Relaxed structures from a DFT study of these cases:
- pseudomorphic Co on Re(0001)
- Co (P63/mmc)

They can include metastable forms and reference structures, such as a clean host or a free molecule. Learned potentials proposed many of the starting structures, and made any amorphous part.

Whole layers (CoRe8, net moment 1.8 μB), relaxed in r2SCAN+rVV10 with the first 2 atoms held:
9
Lattice="2.7515 0 0 1.3758 2.3829 0 0 0 37.6" pbc="T T F"
Re 0 0 2
Re 2.752 1.589 4.226
Re 0 0.001 6.482
Re 2.753 1.589 8.682
Re 0.002 0 10.935
Re 2.755 1.589 13.142
Re 0.004 0.005 15.39
Re 2.756 1.589 17.569
Co 2.755 0.031 19.563

Whole layers (CoRe8, net moment 2.1 μB), relaxed in r2SCAN+rVV10 with the first 2 atoms held:
9
Lattice="2.7515 0 0 1.3758 2.3829 0 0 0 37.6" pbc="T T F"
Re 0 0 2
Re 2.752 1.589 4.226
Re 1.376 2.382 6.488
Re 2.752 1.588 8.678
Re 1.376 2.381 10.945
Re 2.752 1.587 13.138
Re 1.376 2.381 15.394
Re 2.752 1.604 17.582
Co 1.376 0.782 19.597

Whole layers (CoRe8, net moment 1 μB), relaxed in PBEsol with the first 2 atoms held:
9
Lattice="2.7509 0 0 1.3755 2.3824 0 0 0 37.5917" pbc="T T F"
Re 0 0 2
Re 2.751 1.588 4.225
Re 0.001 0 6.468
Re 2.752 1.589 8.678
Re 0.002 0.001 10.908
Re 2.753 1.589 13.14
Re 0.003 0.002 15.344
Re 2.754 1.59 17.579
Co 0.003 0.002 19.478

Whole layers (CoRe8, net moment 1.1 μB), relaxed in rev-vdW-DF2 with the first 2 atoms held:
9
Lattice="2.7676 0 0 1.3838 2.3968 0 0 0 37.82" pbc="T T F"
Re 0 0 2.012
Re 2.768 1.598 4.251
Re 0 0 6.506
Re 2.768 1.598 8.724
Re 0 0 10.968
Re 2.768 1.598 13.208
Re 0 0 15.428
Re 2.768 1.598 17.669
Co 0 0 19.592

Whole layers (CoRe8, net moment 1.3 μB), relaxed in RPBE with the first 2 atoms held:
9
Lattice="2.7849 0 0 1.3924 2.4118 0 0 0 38.0565" pbc="T T F"
Re 0 0 2.024
Re 2.785 1.608 4.278
Re 0 0 6.55
Re 2.785 1.608 8.785
Re 0 0 11.047
Re 2.785 1.608 13.302
Re 0 0 15.543
Re 2.785 1.608 17.791
Co 1.392 2.412 19.76

Whole layers (Co2Re8, net moment 3.8 μB), relaxed in r2SCAN+rVV10 with the first 2 atoms held:
10
Lattice="2.7515 0 0 1.3758 2.3829 0 0 0 37.6" pbc="T T F"
Re 0 0 2
Re 2.752 1.589 4.226
Re 1.376 2.382 6.485
Re 2.752 1.588 8.678
Re 1.376 2.382 10.942
Re 2.752 1.588 13.135
Re 1.376 2.381 15.405
Re 2.752 1.585 17.569
Co 2.752 0.023 19.652
Co 1.376 0.802 21.388

Whole layers (Co2Re8, net moment 3.7 μB), relaxed in r2SCAN+rVV10 with the first 2 atoms held:
10
Lattice="2.7515 0 0 1.3758 2.3829 0 0 0 37.6" pbc="T T F"
Re 0 0 2
Re 2.752 1.589 4.226
Re 0 0 6.484
Re 2.752 1.588 8.68
Re 0.001 0 10.938
Re 2.752 1.588 13.14
Re 0.001 0.001 15.399
Re 2.752 1.586 17.578
Co 2.752 0.013 19.634
Co 2.753 1.558 21.396

Whole layers (Co2Re8, net moment 3.3 μB), relaxed in PBEsol with the first 2 atoms held:
10
Lattice="2.7509 0 0 1.3755 2.3824 0 0 0 37.5917" pbc="T T F"
Re 0 0 2
Re 2.751 1.588 4.225
Re 0 0 6.474
Re 2.751 1.588 8.666
Re 0 0 10.918
Re 2.751 1.589 13.114
Re 2.751 0.001 15.371
Re 2.751 1.589 17.538
Co 2.751 0.002 19.597
Co 1.376 0.796 21.359

Whole layers (Co2Re8, net moment 3.3 μB), relaxed in rev-vdW-DF2 with the first 2 atoms held:
10
Lattice="2.7676 0 0 1.3838 2.3968 0 0 0 37.82" pbc="T T F"
Re 0 0 2.012
Re 2.768 1.598 4.251
Re 1.384 2.394 6.515
Re 2.768 1.594 8.714
Re 1.384 2.39 10.983
Re 2.768 1.59 13.186
Re 1.385 2.388 15.461
Re 2.769 1.588 17.634
Co 1.385 2.387 19.715
Co 1.385 0.789 21.495

Whole layers (Co2Re8, net moment 3.5 μB), relaxed in RPBE with the first 2 atoms held:
10
Lattice="2.7849 0 0 1.3924 2.4118 0 0 0 38.0565" pbc="T T F"
Re 0 0 2.024
Re 2.785 1.608 4.278
Re 0 0 6.559
Re 2.785 1.608 8.775
Re 0 0 11.063
Re 2.785 1.608 13.28
Re 0 0 15.578
Re 2.785 1.608 17.76
Co 0 0 19.883
Co 1.392 0.805 21.701

Whole layers (Co3Re8, net moment 5.9 μB), relaxed in r2SCAN+rVV10 with the first 2 atoms held:
11
Lattice="2.7515 0 0 1.3758 2.3829 0 0 0 37.6" pbc="T T F"
Re 0 0 2
Re 2.752 1.589 4.226
Re 1.376 2.383 6.486
Re 2.751 1.587 8.677
Re 1.375 2.381 10.944
Re 2.751 1.586 13.134
Re 1.375 2.381 15.407
Re 2.751 1.586 17.566
Co 2.752 0.002 19.653
Co 1.376 0.796 21.491
Co 2.751 1.589 23.225

Whole layers (Co3Re8, net moment 5.8 μB), relaxed in r2SCAN+rVV10 with the first 2 atoms held:
11
Lattice="2.7515 0 0 1.3758 2.3829 0 0 0 37.6" pbc="T T F"
Re 0 0 2
Re 2.752 1.589 4.226
Re 1.376 2.382 6.487
Re 2.751 1.587 8.677
Re 1.375 2.381 10.946
Re 2.751 1.586 13.135
Re 1.376 2.38 15.411
Re 2.75 1.587 17.568
Co 1.407 2.363 19.657
Co 1.437 0.758 21.506
Co 1.414 2.359 23.258

Whole layers (Co3Re8, net moment 5.1 μB), relaxed in PBEsol with the first 2 atoms held:
11
Lattice="2.7509 0 0 1.3755 2.3824 0 0 0 37.5917" pbc="T T F"
Re 0 0 2
Re 2.751 1.588 4.225
Re 1.375 2.38 6.473
Re 2.751 1.584 8.671
Re 1.375 2.377 10.916
Re 2.75 1.581 13.123
Re 1.375 2.374 15.362
Re 2.75 1.579 17.55
Co 1.375 2.373 19.564
Co 1.375 0.785 21.452
Co 2.75 1.579 23.196

Whole layers (Co3Re8, net moment 5.1 μB), relaxed in rev-vdW-DF2 with the first 2 atoms held:
11
Lattice="2.7676 0 0 1.3838 2.3968 0 0 0 37.82" pbc="T T F"
Re 0 0 2.012
Re 2.768 1.598 4.251
Re 0 0 6.513
Re 2.768 1.598 8.718
Re 1.384 2.396 10.98
Re 2.767 1.597 13.193
Re 1.384 2.396 15.449
Re 2.767 1.597 17.642
Co 1.384 2.395 19.679
Co 1.384 0.797 21.581
Co 2.767 1.596 23.346

Whole layers (Co3Re8, net moment 5.3 μB), relaxed in RPBE with the first 2 atoms held:
11
Lattice="2.7849 0 0 1.3924 2.4118 0 0 0 38.0565" pbc="T T F"
Re 0 0 2.024
Re 2.785 1.608 4.278
Re 1.392 2.411 6.556
Re 2.785 1.606 8.778
Re 1.392 2.41 11.059
Re 2.785 1.605 13.288
Re 1.392 2.409 15.566
Re 2.785 1.605 17.77
Co 1.392 2.409 19.849
Co 1.392 0.801 21.799
Co 2.785 1.605 23.608

Whole layers (CoRe8, net moment 1.1 μB), relaxed in r2SCAN+rVV10 with the first 2 atoms held:
9
Lattice="2.7515 0 0 1.3758 2.3829 0 0 0 37.6" pbc="T T F"
Re 0 0 2
Re 2.752 1.589 4.226
Re 0 0 6.477
Re 2.752 1.589 8.689
Re 0 0 10.92
Re 2.752 1.589 13.166
Re 0 0 15.346
Co 2.752 1.589 17.426
Re 0 0 19.388

Whole layers (CoRe8, net moment 1.7 μB), relaxed in r2SCAN+rVV10 with the first 2 atoms held:
9
Lattice="2.7515 0 0 1.3758 2.3829 0 0 0 37.6" pbc="T T F"
Re 0 0 2
Re 2.752 1.589 4.226
Re 0 0 6.477
Re 2.752 1.589 8.691
Re 0 0 10.92
Re 2.752 1.589 13.172
Re 0 0 15.346
Co 2.751 1.588 17.449
Re 1.376 0.794 19.441

Whole layers (CoRe8, net moment 0.8 μB), relaxed in PBEsol with the first 2 atoms held:
9
Lattice="2.7509 0 0 1.3755 2.3824 0 0 0 37.5917" pbc="T T F"
Re 0 0 2
Re 2.751 1.588 4.225
Re 0 0 6.468
Re 2.751 1.588 8.679
Re 0 0 10.903
Re 2.751 1.588 13.147
Re 0 0 15.32
Co 2.751 1.588 17.393
Re 1.375 0.794 19.349

Whole layers (CoRe8, net moment 0.9 μB), relaxed in rev-vdW-DF2 with the first 2 atoms held:
9
Lattice="2.7676 0 0 1.3838 2.3968 0 0 0 37.82" pbc="T T F"
Re 0 0 2.012
Re 2.768 1.598 4.251
Re 0 0 6.506
Re 2.768 1.598 8.728
Re 0 0 10.964
Re 2.768 1.598 13.221
Re 0 0 15.404
Co 2.768 1.598 17.493
Re 1.384 0.799 19.464

Whole layers (CoRe8, net moment 1.2 μB), relaxed in RPBE with the first 2 atoms held:
9
Lattice="2.7849 0 0 1.3924 2.4118 0 0 0 38.0565" pbc="T T F"
Re 0 0 2.024
Re 2.785 1.608 4.278
Re 0 0 6.55
Re 2.785 1.608 8.789
Re 0 0 11.041
Re 2.785 1.607 13.318
Re 1.392 2.411 15.514
Co 2.785 1.607 17.647
Re 1.392 0.803 19.651
